Relaxed structures from a DFT study of these cases:
- the reaction O-H* + Hf(NMe2)4 → O-Hf(NMe2)3* + HNMe2 (Hf(NMe2)4 = tetrakis(dimethylamido)hafnium) on β-Si3N4(0001) with 6.0 OH and 6.0 NH per nm²
- the reaction N-H* + Hf(NMe2)4 → N-Hf(NMe2)3* + HNMe2 (Hf(NMe2)4 = tetrakis(dimethylamido)hafnium) on β-Si3N4(0001) with 6.0 OH and 6.0 NH per nm²
- tetrakis(dimethylamido)hafnium adsorbed on β-Si3N4(0001) with 6.0 OH and 6.0 NH per nm²

They can include metastable forms and reference structures, such as a clean host or a free molecule. Learned potentials proposed many of the starting structures, and made any amorphous part.

A slab (C8H60HfN64O9Si45), relaxed in r2SCAN+rVV10 with the first 60 atoms held:
187
Lattice="13.1581 0 0 -6.5791 11.3953 0 0 0 30" pbc="T T F"
H 10.907 0.976 6
H 6.859 1.361 6
H 1.971 1.461 6
H 4.328 4.775 6
H 0.28 5.159 6
H 8.55 5.26 6
H -2.251 8.573 6
H 6.859 8.958 6
H 1.971 9.058 6
H 4.546 1.866 6.36
H -0.657 2.727 6.36
H 9.268 3.005 6.359
H -2.033 5.664 6.36
H 5.922 6.525 6.36
H 2.69 6.803 6.359
H 4.546 9.463 6.36
H -0.657 10.323 6.36
H -3.89 10.602 6.359
N 8.772 0 7.197
Si 10.487 0.212 7.197
Si 7.731 1.378 7.197
Si 1.52 2.207 7.197
N -0.203 2.392 7.197
N 4.609 2.426 7.197
N 8.752 2.779 7.197
N 2.193 3.798 7.197
Si 3.908 4.011 7.197
Si 1.152 5.177 7.197
Si 8.099 6.006 7.197
N -1.97 6.225 7.197
N 6.376 6.19 7.197
N 2.173 6.577 7.197
N -4.386 7.597 7.197
Si -2.672 7.809 7.197
Si 7.731 8.975 7.197
Si 1.52 9.804 7.197
N -0.203 9.989 7.197
N 4.609 10.023 7.197
N -4.406 10.375 7.197
N 4.386 0 8.649
N 10.985 1.02 8.649
N 1.97 1.372 8.649
N 6.782 1.406 8.649
Si 5.059 1.591 8.649
Si -1.152 2.42 8.649
Si 9.251 3.586 8.649
N -2.193 3.798 8.649
N 4.406 4.818 8.649
N 0.203 5.205 8.649
N 8.549 5.171 8.649
Si -1.52 5.39 8.649
Si 5.427 6.218 8.649
Si 2.672 7.384 8.649
N 4.386 7.597 8.649
N -2.173 8.617 8.649
N 1.97 8.969 8.649
N 6.782 9.003 8.649
Si 5.059 9.188 8.649
Si -1.152 10.017 8.649
Si -3.908 11.183 8.649
Si 10.495 0.195 10.096
Si 7.741 1.385 10.1
Si 1.503 2.208 10.099
N -0.223 2.399 10.099
N 4.619 2.416 10.102
N 8.763 2.79 10.104
N 2.186 3.796 10.114
Si 3.905 4.001 10.1
Si 1.158 5.188 10.097
Si 8.085 6.009 10.096
N -1.969 6.207 10.099
N 6.359 6.19 10.098
N 2.18 6.59 10.098
N -4.386 7.6 10.122
Si -2.665 7.798 10.099
Si 7.742 8.992 10.1
Si 1.507 9.806 10.096
N -0.218 9.995 10.098
N 4.617 10.004 10.102
N -4.387 10.389 10.101
N 2.197 11.393 10.116
N 11.001 0.993 11.547
N 1.94 1.373 11.549
N 4.371 4.819 11.545
N 0.211 5.228 11.546
N 8.546 5.184 11.542
N -2.157 8.596 11.549
N 1.947 8.971 11.546
N 6.807 1.409 11.553
Si 5.087 1.607 11.574
Si -1.164 2.406 11.562
Si 9.235 3.603 11.57
Si -1.509 5.383 11.56
Si 5.412 6.196 11.561
Si 2.667 7.4 11.559
N 6.804 9.03 11.553
Si 5.084 9.175 11.563
Si -1.161 10.012 11.56
Si -3.904 11.207 11.564
N 4.395 0.012 11.667
N 10.958 3.794 11.673
N 4.385 7.594 11.659
N 4.587 2.5 12.943
N 6.435 6.196 12.923
Si 10.482 0.212 13.007
Si 7.721 1.352 13.026
Si 1.544 2.218 13.015
N -0.169 2.419 12.968
N 8.738 2.741 12.996
Si 3.887 4.041 13.022
Si 1.144 5.16 13.011
Si 8.116 6.028 13
N -2.012 6.243 12.971
N 2.167 6.541 12.971
Si -2.681 7.826 13.016
Si 7.731 8.958 13.024
Si 1.544 9.816 13.008
N -0.161 10.013 12.968
N 4.578 10.032 12.972
N -4.39 10.331 12.967
N 2.179 3.803 13.129
N 2.21 11.394 13.127
N -4.376 7.604 13.158
H 9.531 2.629 13.629
H -0.465 3.147 13.619
H -2.498 5.623 13.619
H 2.943 6.438 13.626
H 4.106 9.41 13.628
H -3.62 10.242 13.628
H -0.455 10.746 13.615
H 5.99 6.58 13.748
H 4.478 1.91 13.758
H 1.851 0.428 14.218
H 11.866 1.412 14.188
H 8.446 4.249 14.224
H -0.577 5.766 14.205
H 1.876 8.029 14.21
H -1.288 9.017 14.193
H 6.028 9.586 14.226
O 10.958 1.077 14.311
O 6.692 1.194 14.263
O 2.015 1.38 14.334
O 4.259 4.97 14.303
O 0.159 5.138 14.317
O 8.638 5.199 14.313
O -2.196 8.686 14.32
O 2.056 8.98 14.318
O 6.772 8.971 14.343
H 4.897 4.803 15.035
H 6.558 1.679 15.122
H 4.459 0.761 15.648
H 10.189 3.459 15.72
H 5.305 7.028 15.715
H 4.031 2.454 15.937
H 6.983 6.493 15.921
H 9.223 2.042 16.16
C 4.516 1.581 16.378
C 6.006 6.539 16.405
C 9.655 2.968 16.546
H 0.102 11.298 16.619
N 5.894 1.873 16.741
H 3.469 5.652 16.681
H 9.569 5.683 16.659
N 5.542 5.208 16.769
N 8.638 3.833 17.097
H 3.922 1.268 17.248
C 6.544 0.711 17.349
H 10.41 2.696 17.296
H 6.087 7.197 17.282
C 4.219 5.276 17.389
Hf 6.68 3.633 17.47
C 9.164 5.123 17.511
H 7.539 0.976 17.725
H 3.882 4.282 17.703
H 8.373 5.744 17.957
H 5.961 0.32 18.193
H 9.952 5.013 18.269
H 4.218 5.928 18.273
H 4.536 2.699 19.288
N 6.461 3.538 19.488
C 5.236 3.021 20.066
H 8.344 4.264 20.07
C 7.418 3.894 20.514
H 5.431 2.147 20.705
H 4.722 3.771 20.685
H 7.673 3.029 21.143
H 7.026 4.676 21.181

A slab (C8H60HfN64O9Si45), relaxed in r2SCAN+rVV10 with the first 60 atoms held:
187
Lattice="13.1581 0 0 -6.5791 11.3953 0 0 0 30" pbc="T T F"
H 10.907 0.976 6
H 6.859 1.361 6
H 1.971 1.461 6
H 4.328 4.775 6
H 0.28 5.159 6
H 8.55 5.26 6
H -2.251 8.573 6
H 6.859 8.958 6
H 1.971 9.058 6
H 4.546 1.866 6.36
H -0.657 2.727 6.36
H 9.268 3.005 6.359
H -2.033 5.664 6.36
H 5.922 6.525 6.36
H 2.69 6.803 6.359
H 4.546 9.463 6.36
H -0.657 10.323 6.36
H -3.89 10.602 6.359
N 8.772 0 7.197
Si 10.487 0.212 7.197
Si 7.731 1.378 7.197
Si 1.52 2.207 7.197
N -0.203 2.392 7.197
N 4.609 2.426 7.197
N 8.752 2.779 7.197
N 2.193 3.798 7.197
Si 3.908 4.011 7.197
Si 1.152 5.177 7.197
Si 8.099 6.006 7.197
N -1.97 6.225 7.197
N 6.376 6.19 7.197
N 2.173 6.577 7.197
N -4.386 7.597 7.197
Si -2.672 7.809 7.197
Si 7.731 8.975 7.197
Si 1.52 9.804 7.197
N -0.203 9.989 7.197
N 4.609 10.023 7.197
N -4.406 10.375 7.197
N 4.386 0 8.649
N 10.985 1.02 8.649
N 1.97 1.372 8.649
N 6.782 1.406 8.649
Si 5.059 1.591 8.649
Si -1.152 2.42 8.649
Si 9.251 3.586 8.649
N -2.193 3.798 8.649
N 4.406 4.818 8.649
N 0.203 5.205 8.649
N 8.549 5.171 8.649
Si -1.52 5.39 8.649
Si 5.427 6.218 8.649
Si 2.672 7.384 8.649
N 4.386 7.597 8.649
N -2.173 8.617 8.649
N 1.97 8.969 8.649
N 6.782 9.003 8.649
Si 5.059 9.188 8.649
Si -1.152 10.017 8.649
Si -3.908 11.183 8.649
Si 10.495 0.197 10.1
Si 7.741 1.391 10.094
Si 1.505 2.209 10.099
N -0.219 2.381 10.097
N 4.617 2.413 10.098
N 8.761 2.79 10.096
N 2.196 3.794 10.112
Si 3.911 4 10.097
Si 1.159 5.184 10.106
Si 8.085 6.006 10.102
N -1.976 6.212 10.092
N 6.36 6.198 10.098
N 2.188 6.587 10.1
N 8.769 7.599 10.13
Si -2.668 7.799 10.1
Si 7.738 8.99 10.1
Si 1.504 9.802 10.102
N -0.224 9.997 10.105
N 4.613 10.001 10.103
N -4.395 10.392 10.102
N 2.193 11.392 10.129
N 6.8 1.427 11.548
N 4.417 4.797 11.547
N 0.224 5.209 11.54
Si -1.491 5.374 11.544
N 11 0.979 11.558
N 1.935 1.379 11.558
Si 5.078 1.599 11.561
Si -1.16 2.399 11.561
Si 9.263 3.607 11.551
N -2.184 3.783 11.612
N 8.528 5.172 11.552
Si 5.417 6.206 11.56
Si 2.654 7.387 11.572
N -2.192 8.616 11.559
N 1.924 8.965 11.56
N 6.802 9.028 11.557
Si 5.075 9.177 11.565
Si -1.182 10.014 11.556
Si -3.919 11.211 11.563
N 4.381 0.014 11.663
N 4.38 7.594 11.666
N -2.013 6.218 12.917
Si 10.464 0.213 13.024
Si 7.744 1.371 13.004
Si 1.522 2.238 13.021
N -0.185 2.431 12.986
N 4.564 2.453 12.972
N 8.79 2.725 12.955
Si 3.868 4.031 13.01
Si 8.137 5.998 13.032
N 6.43 6.239 12.952
N 2.166 6.532 12.99
Si -2.663 7.757 13.003
Si 7.744 8.95 13.019
Si 1.514 9.804 13.026
N -0.204 10.02 12.994
N 4.552 10.024 12.978
N -4.389 10.327 12.972
N 2.182 3.812 13.139
Si 1.073 5.169 13.085
N -4.365 7.593 13.187
N 2.178 11.384 13.173
H 4.072 1.828 13.612
H 9.564 2.636 13.613
H -0.445 3.224 13.59
H 2.963 6.387 13.612
H 6.114 6.94 13.62
H 4.072 9.396 13.622
H -3.629 10.27 13.646
H -0.479 10.778 13.624
H -1.455 5.836 13.702
H -1.196 9.027 14.015
H 5.993 2.02 14.115
H 1.9 7.96 14.087
H 1.837 0.442 14.229
H 11.829 1.466 14.176
H 8.42 4.174 14.184
H 5.276 5.203 14.208
H 5.997 9.562 14.173
O 10.941 1.083 14.319
O 2.049 1.386 14.319
O 6.736 1.405 14.286
O 4.358 4.9 14.308
O 0.042 5.135 14.275
O 8.537 5.126 14.347
O -2.022 8.55 14.33
O 1.993 8.917 14.311
O 6.744 8.95 14.312
H -0.525 6.322 15.402
H 4.997 0.851 15.84
H 7.77 7.434 15.86
H 7.36 0.034 16.048
H -3.825 6.665 15.98
H -2.893 11.187 16.344
N -0.703 6.645 16.379
H 1.127 7.708 16.443
H -2.278 5.244 16.54
C 8.641 7.325 16.514
N -0.963 10.345 16.536
C 4.713 0.093 16.576
H 1.274 5.959 16.676
Hf -1.897 8.568 16.727
N -3.907 8.604 16.811
H 1.069 9.858 16.791
C 0.411 10.729 16.802
H -0.669 4.589 16.871
C 0.666 6.837 16.912
H -5.652 9.787 16.853
C -1.319 5.456 17.013
H 8.313 6.799 17.426
C -4.812 9.497 17.498
H 4.707 0.578 17.564
H -4.299 10.404 17.823
H 0.505 11.22 17.782
H 0.627 6.98 17.991
H -1.469 5.644 18.076
H 7.923 9.018 18.394
N -1.656 8.327 18.752
H 0.211 9.292 18.929
H -3.459 7.274 19.039
C -0.545 8.809 19.547
C -2.614 7.661 19.61
H -0.054 7.991 20.1
H -2.158 6.815 20.15
H -0.878 9.54 20.299
H -3.011 8.345 20.376

A slab (C8H60HfN64O9Si45), relaxed in r2SCAN+rVV10 with the first 60 atoms held:
187
Lattice="13.1581 0 0 -6.5791 11.3953 0 0 0 30" pbc="T T F"
H 10.907 0.976 6
H 6.859 1.361 6
H 1.971 1.461 6
H 4.328 4.775 6
H 0.28 5.159 6
H 8.55 5.26 6
H -2.251 8.573 6
H 6.859 8.958 6
H 1.971 9.058 6
H 4.546 1.866 6.36
H -0.657 2.727 6.36
H 9.268 3.005 6.359
H -2.033 5.664 6.36
H 5.922 6.525 6.36
H 2.69 6.803 6.359
H 4.546 9.463 6.36
H -0.657 10.323 6.36
H -3.89 10.602 6.359
N 8.772 0 7.197
Si 10.487 0.212 7.197
Si 7.731 1.378 7.197
Si 1.52 2.207 7.197
N -0.203 2.392 7.197
N 4.609 2.426 7.197
N 8.752 2.779 7.197
N 2.193 3.798 7.197
Si 3.908 4.011 7.197
Si 1.152 5.177 7.197
Si 8.099 6.006 7.197
N -1.97 6.225 7.197
N 6.376 6.19 7.197
N 2.173 6.577 7.197
N -4.386 7.597 7.197
Si -2.672 7.809 7.197
Si 7.731 8.975 7.197
Si 1.52 9.804 7.197
N -0.203 9.989 7.197
N 4.609 10.023 7.197
N -4.406 10.375 7.197
N 4.386 0 8.649
N 10.985 1.02 8.649
N 1.97 1.372 8.649
N 6.782 1.406 8.649
Si 5.059 1.591 8.649
Si -1.152 2.42 8.649
Si 9.251 3.586 8.649
N -2.193 3.798 8.649
N 4.406 4.818 8.649
N 0.203 5.205 8.649
N 8.549 5.171 8.649
Si -1.52 5.39 8.649
Si 5.427 6.218 8.649
Si 2.672 7.384 8.649
N 4.386 7.597 8.649
N -2.173 8.617 8.649
N 1.97 8.969 8.649
N 6.782 9.003 8.649
Si 5.059 9.188 8.649
Si -1.152 10.017 8.649
Si -3.908 11.183 8.649
Si 10.495 0.198 10.096
Si 7.739 1.385 10.104
Si 1.505 2.208 10.102
N -0.221 2.401 10.099
N 4.618 2.414 10.101
N 8.762 2.79 10.104
N 2.19 3.797 10.118
Si 3.91 4 10.096
Si 1.159 5.188 10.098
Si 8.083 6.007 10.099
N -1.97 6.206 10.099
N 6.358 6.196 10.099
N 2.182 6.59 10.097
N -4.386 7.597 10.123
Si -2.665 7.797 10.099
Si 7.743 8.991 10.098
Si 1.505 9.806 10.095
N -0.219 9.992 10.097
N 4.617 10.006 10.099
N -4.39 10.39 10.103
N 2.197 11.393 10.117
N 11.004 0.994 11.545
N 4.383 4.82 11.536
N 0.214 5.23 11.549
N -2.161 8.592 11.55
N 1.943 8.972 11.544
N 1.941 1.377 11.555
N 6.808 1.402 11.56
Si 5.086 1.598 11.569
Si -1.161 2.41 11.562
Si 9.236 3.598 11.573
N 8.516 5.171 11.553
Si -1.506 5.384 11.561
Si 5.406 6.206 11.556
Si 2.666 7.402 11.557
N 6.803 9.028 11.551
Si 5.083 9.184 11.559
Si -1.164 10.008 11.56
Si -3.906 11.209 11.567
N 4.392 0.004 11.656
N 10.958 3.797 11.667
N 4.385 7.602 11.658
N 4.582 2.49 12.925
Si 10.481 0.216 13.006
Si 7.721 1.35 13.037
Si 1.551 2.218 13.03
N -0.163 2.431 12.967
N 8.755 2.729 12.992
Si 3.885 4.027 13.006
Si 1.147 5.164 13.015
Si 8.105 6.02 13.012
N -2.019 6.242 12.967
N 6.404 6.228 12.963
N 2.176 6.539 12.969
Si -2.689 7.822 13.016
Si 7.735 8.963 13.019
Si 1.539 9.813 13.008
N -0.166 10.019 12.968
N 4.578 10.034 12.972
N -4.395 10.334 12.971
N 2.186 3.809 13.147
N 2.211 11.388 13.142
N -4.388 7.599 13.153
H 9.545 2.627 13.631
H -0.463 3.157 13.619
H -2.491 5.619 13.623
H 2.957 6.426 13.617
H 6.096 6.942 13.622
H 4.091 9.41 13.615
H -3.629 10.255 13.639
H -0.461 10.75 13.617
H 4.709 1.987 13.795
H 11.872 1.436 14.149
H 8.459 4.229 14.232
H 5.259 5.203 14.224
H -0.568 5.769 14.232
H 1.871 8.004 14.177
H -1.306 9.014 14.208
H 6.012 9.557 14.219
H 1.841 0.439 14.26
O 10.971 1.091 14.297
O 6.695 1.27 14.287
O 4.337 4.91 14.308
O 0.168 5.141 14.322
O 8.612 5.186 14.32
O -2.215 8.684 14.319
O 6.751 8.932 14.323
O 2.045 8.955 14.303
O 2.007 1.39 14.355
H 6.969 1.535 15.241
H -2.277 4.462 15.434
H 5.336 3.038 15.841
H 3.837 10.437 15.927
H 11.329 2.863 16.048
H 6.775 4.022 16.143
C -2.164 3.858 16.346
H 2.131 10.55 16.345
H 5.366 0.61 16.617
C 6.144 3.231 16.556
H 9.174 5.783 16.699
N 6.937 2.03 16.803
C 3.139 10.595 16.759
H -1.365 4.327 16.939
H 12.046 0.539 17.047
N 9.745 3.784 17.073
N 9.96 0.467 17.404
C 6.102 0.96 17.354
H 5.67 3.609 17.473
C 9.327 5.095 17.54
H 3.259 9.752 17.456
H 6.716 0.096 17.634
Hf 8.825 2.092 17.712
C 11.324 0.607 17.874
H 8.382 5.033 18.088
H 5.554 1.288 18.247
H -3.086 5.54 18.215
H 11.474 1.583 18.358
H 5.004 11.231 18.613
H 7.016 3.727 19.4
N 8.453 2.217 19.707
C 7.507 3.187 20.216
H 9.766 0.725 20.376
C 9.064 1.458 20.776
H 6.713 2.705 20.806
H 7.988 3.936 20.863
H 8.311 0.913 21.365
H 9.612 2.108 21.475

A slab (C8H60HfN64O9Si45), relaxed in r2SCAN+rVV10 with the first 60 atoms held:
187
Lattice="13.1581 0 0 -6.5791 11.3953 0 0 0 30" pbc="T T F"
H 10.907 0.976 6
H 6.859 1.361 6
H 1.971 1.461 6
H 4.328 4.775 6
H 0.28 5.159 6
H 8.55 5.26 6
H -2.251 8.573 6
H 6.859 8.958 6
H 1.971 9.058 6
H 4.546 1.866 6.36
H -0.657 2.727 6.36
H 9.268 3.005 6.359
H -2.033 5.664 6.36
H 5.922 6.525 6.36
H 2.69 6.803 6.359
H 4.546 9.463 6.36
H -0.657 10.323 6.36
H -3.89 10.602 6.359
N 8.772 0 7.197
Si 10.487 0.212 7.197
Si 7.731 1.378 7.197
Si 1.52 2.207 7.197
N -0.203 2.392 7.197
N 4.609 2.426 7.197
N 8.752 2.779 7.197
N 2.193 3.798 7.197
Si 3.908 4.011 7.197
Si 1.152 5.177 7.197
Si 8.099 6.006 7.197
N -1.97 6.225 7.197
N 6.376 6.19 7.197
N 2.173 6.577 7.197
N -4.386 7.597 7.197
Si -2.672 7.809 7.197
Si 7.731 8.975 7.197
Si 1.52 9.804 7.197
N -0.203 9.989 7.197
N 4.609 10.023 7.197
N -4.406 10.375 7.197
N 4.386 0 8.649
N 10.985 1.02 8.649
N 1.97 1.372 8.649
N 6.782 1.406 8.649
Si 5.059 1.591 8.649
Si -1.152 2.42 8.649
Si 9.251 3.586 8.649
N -2.193 3.798 8.649
N 4.406 4.818 8.649
N 0.203 5.205 8.649
N 8.549 5.171 8.649
Si -1.52 5.39 8.649
Si 5.427 6.218 8.649
Si 2.672 7.384 8.649
N 4.386 7.597 8.649
N -2.173 8.617 8.649
N 1.97 8.969 8.649
N 6.782 9.003 8.649
Si 5.059 9.188 8.649
Si -1.152 10.017 8.649
Si -3.908 11.183 8.649
N 8.767 0 10.116
Si 10.487 0.203 10.098
Si 7.738 1.392 10.099
Si 1.502 2.21 10.097
N -0.223 2.396 10.101
N 4.611 2.408 10.099
N 8.761 2.795 10.101
N 2.193 3.799 10.124
Si 3.914 3.998 10.1
Si 1.162 5.192 10.098
Si 8.085 6.006 10.098
N -1.963 6.207 10.101
N 6.36 6.192 10.099
N 2.19 6.589 10.1
N -4.382 7.593 10.117
Si -2.664 7.794 10.097
Si 7.74 8.98 10.102
Si 1.504 9.805 10.099
N -0.221 9.996 10.098
N 4.617 10.012 10.098
N -4.394 10.385 10.101
N 10.958 1.021 11.543
N 1.945 1.375 11.544
N -2.16 8.593 11.547
N 1.941 8.97 11.547
N 6.795 1.433 11.55
Si 5.075 1.587 11.562
Si -1.17 2.404 11.565
Si 9.244 3.605 11.565
N 4.42 4.792 11.553
N 0.223 5.23 11.551
N 8.521 5.176 11.553
Si -1.497 5.385 11.564
Si 5.416 6.208 11.562
Si 2.676 7.408 11.561
N 6.806 9.003 11.556
Si 5.086 9.194 11.562
Si -1.161 10.004 11.561
Si -3.917 11.199 11.561
N -2.194 3.802 11.667
N 4.394 7.6 11.653
N -2.196 11.394 11.663
N 4.577 10.081 12.918
Si 10.466 0.224 13.011
Si 7.727 1.361 13.017
Si 1.532 2.215 13.01
N -0.163 2.409 12.955
N 4.564 2.44 12.971
N 8.752 2.74 12.977
Si 3.893 4.019 13.019
Si 1.157 5.16 13.016
Si 8.119 6.025 13.016
N -2.006 6.243 12.972
N 6.413 6.224 12.974
N 2.193 6.527 12.962
Si -2.685 7.819 13.01
Si 7.715 8.963 13.035
Si 1.548 9.81 13.019
N -0.164 10.02 12.963
N -4.398 10.334 12.984
N 8.763 0.004 13.142
N -4.379 7.604 13.14
N 2.194 3.795 13.162
H 4.083 1.817 13.62
H 9.526 2.641 13.634
H -2.478 5.621 13.629
H 2.961 6.445 13.628
H 6.104 6.943 13.63
H -3.601 10.206 13.608
H -0.464 10.741 13.62
H -0.519 3.026 13.682
H 4.63 9.544 13.775
H 1.909 0.391 14.108
H 6.008 1.96 14.228
H 8.457 4.239 14.227
H 5.277 5.206 14.22
H -0.555 5.79 14.214
H 1.841 8.009 14.209
H -1.301 9.017 14.201
O 2.065 1.341 14.285
O 6.744 1.332 14.323
O 4.365 4.881 14.323
O 0.181 5.163 14.324
O 8.638 5.19 14.323
O -2.213 8.693 14.31
O 6.694 8.918 14.291
O 2.004 8.959 14.331
O 10.861 1.058 14.356
H 11.786 1.273 14.542
H 6.811 9.467 15.138
H -1.587 3.596 15.59
H 0.966 3.278 15.837
H -4.17 9.376 15.939
H 4.139 10.012 15.923
H 2.604 10.843 16.139
H -4.326 11.12 16.23
H 10.534 2.504 16.529
C -1.661 3.014 16.522
H 7.075 7.877 16.625
C -4.598 10.133 16.612
N -0.578 2.055 16.653
C 0.715 2.723 16.746
N 7.106 10.003 16.721
C 3.394 10.304 16.674
H 1.52 1.997 16.906
H 2.96 9.376 17.073
H -1.644 3.749 17.341
C 6.765 8.693 17.291
H 5.684 8.606 17.439
Hf 12.519 0.198 17.505
H 0.731 3.438 17.582
H -4.104 10.001 17.586
N 4.002 11.11 17.714
H 8.799 0.658 18.329
H 7.258 8.522 18.258
C 9.64 0.086 18.745
H 2.638 10.597 19.245
N 0.025 0.604 19.369
H -0.732 2.562 19.399
H 10.128 0.7 19.505
H -5.687 10.108 19.683
C -0.194 1.865 20.045
C -5.844 11.055 20.205
H 0.753 2.34 20.337
H 1.724 0.042 20.498
H -0.787 1.729 20.962
H 6.76 10.837 21.129

A slab (C8H60HfN64O9Si45), relaxed in r2SCAN+rVV10 with the first 60 atoms held:
187
Lattice="13.1581 0 0 -6.5791 11.3953 0 0 0 30" pbc="T T F"
H 10.907 0.976 6
H 6.859 1.361 6
H 1.971 1.461 6
H 4.328 4.775 6
H 0.28 5.159 6
H 8.55 5.26 6
H -2.251 8.573 6
H 6.859 8.958 6
H 1.971 9.058 6
H 4.546 1.866 6.36
H -0.657 2.727 6.36
H 9.268 3.005 6.359
H -2.033 5.664 6.36
H 5.922 6.525 6.36
H 2.69 6.803 6.359
H 4.546 9.463 6.36
H -0.657 10.323 6.36
H -3.89 10.602 6.359
N 8.772 0 7.197
Si 10.487 0.212 7.197
Si 7.731 1.378 7.197
Si 1.52 2.207 7.197
N -0.203 2.392 7.197
N 4.609 2.426 7.197
N 8.752 2.779 7.197
N 2.193 3.798 7.197
Si 3.908 4.011 7.197
Si 1.152 5.177 7.197
Si 8.099 6.006 7.197
N -1.97 6.225 7.197
N 6.376 6.19 7.197
N 2.173 6.577 7.197
N -4.386 7.597 7.197
Si -2.672 7.809 7.197
Si 7.731 8.975 7.197
Si 1.52 9.804 7.197
N -0.203 9.989 7.197
N 4.609 10.023 7.197
N -4.406 10.375 7.197
N 4.386 0 8.649
N 10.985 1.02 8.649
N 1.97 1.372 8.649
N 6.782 1.406 8.649
Si 5.059 1.591 8.649
Si -1.152 2.42 8.649
Si 9.251 3.586 8.649
N -2.193 3.798 8.649
N 4.406 4.818 8.649
N 0.203 5.205 8.649
N 8.549 5.171 8.649
Si -1.52 5.39 8.649
Si 5.427 6.218 8.649
Si 2.672 7.384 8.649
N 4.386 7.597 8.649
N -2.173 8.617 8.649
N 1.97 8.969 8.649
N 6.782 9.003 8.649
Si 5.059 9.188 8.649
Si -1.152 10.017 8.649
Si -3.908 11.183 8.649
N 8.766 -0.001 10.111
Si 10.488 0.202 10.106
Si 7.739 1.39 10.099
Si 1.509 2.21 10.1
N -0.212 2.403 10.092
N 4.617 2.409 10.103
N 8.749 2.797 10.096
N 2.196 3.8 10.129
Si 3.916 3.997 10.1
Si 1.159 5.189 10.101
Si 8.081 6.007 10.1
N -1.965 6.211 10.095
N 6.354 6.198 10.103
N 2.188 6.587 10.098
N 8.769 7.599 10.128
Si -2.667 7.794 10.095
Si 7.736 8.991 10.102
Si 1.509 9.807 10.096
N -0.22 9.989 10.099
N 4.611 10.005 10.1
N -4.39 10.39 10.105
N 10.978 1 11.539
Si -1.18 2.402 11.543
Si -1.508 5.366 11.549
N -2.164 8.59 11.549
N 1.947 8.971 11.546
N 1.979 1.391 11.56
N 6.805 1.433 11.557
Si 5.088 1.587 11.564
Si 9.236 3.603 11.561
N 10.947 3.797 11.61
N 4.417 4.789 11.558
N 0.214 5.223 11.551
N 8.507 5.177 11.557
Si 5.41 6.21 11.566
Si 2.666 7.4 11.56
N 6.802 9.045 11.56
Si 5.071 9.202 11.574
Si -1.154 9.996 11.562
Si -3.897 11.21 11.558
N 4.387 7.605 11.666
N -2.179 11.392 11.666
N -0.187 2.431 12.916
Si 7.756 1.361 13.021
Si 1.471 2.229 13.004
N 4.558 2.437 12.973
N 8.776 2.744 12.985
Si 3.877 4.014 13.019
Si 1.124 5.151 13.032
Si 8.111 6.023 13.023
N -2.037 6.214 12.953
N 6.406 6.238 12.978
N 2.188 6.508 12.952
Si -2.684 7.798 13.003
Si 7.734 8.979 13.026
Si 1.558 9.828 13.009
N -0.157 10.012 12.971
N 4.575 10.054 12.991
N -4.38 10.36 12.994
N 8.789 0.004 13.139
Si 10.518 0.285 13.084
N 2.178 3.786 13.187
N -4.387 7.613 13.17
H 4.126 1.806 13.644
H 9.593 2.572 13.589
H -2.504 5.588 13.609
H 2.953 6.431 13.62
H 6.102 6.966 13.624
H 4.053 9.436 13.615
H -3.585 10.219 13.621
H -0.452 10.749 13.613
H -0.798 2.143 13.702
H 1.832 0.335 14.044
H -1.242 8.975 14.127
H 5.951 9.564 14.1
H 6.041 1.985 14.224
H 8.512 4.215 14.175
H 5.281 5.218 14.178
H -0.606 5.815 14.167
H 1.867 8.026 14.214
O 11.001 1.2 14.273
O 1.841 1.291 14.339
O 6.754 1.332 14.318
O 4.376 4.88 14.314
O 0.164 5.245 14.342
O 8.626 5.176 14.318
O -2.148 8.643 14.291
O 2.068 8.972 14.308
O 6.73 9 14.314
H 12.296 1.117 15.408
H -1.935 10.684 15.456
H 2.491 4.803 15.863
H 4.389 0.893 16.132
H 1.042 3.846 16.052
H -3.615 8.862 16.076
C -2.34 11.218 16.322
N -0.495 1.096 16.387
H 6.194 10.376 16.411
C 1.983 4.115 16.547
N -3.749 10.919 16.528
H -0.984 3.139 16.619
H 4.564 11.04 16.614
Hf 1.758 1.214 16.749
N 2.784 2.944 16.826
H 4.693 3.844 16.812
H 10.829 2.022 16.883
C -3.985 9.528 16.86
C 5.616 11.175 16.881
H -5.053 9.334 16.977
C 11.898 2.176 17.05
H -1.724 10.95 17.193
C 4.035 3.267 17.474
H 1.731 4.677 17.462
H 4.562 2.361 17.781
H -3.48 9.249 17.797
H 5.732 11.123 17.962
H -1.04 2.178 18.117
H 3.866 3.87 18.38
N 1.42 1.122 18.77
H -5.236 10.418 18.947
H 1.415 3.209 19.059
C 1.328 2.285 19.631
C -5.295 11.314 19.564
H -6.255 11.288 20.106
H 0.37 2.314 20.174
H -4.502 11.246 20.324
H 2.122 2.284 20.393
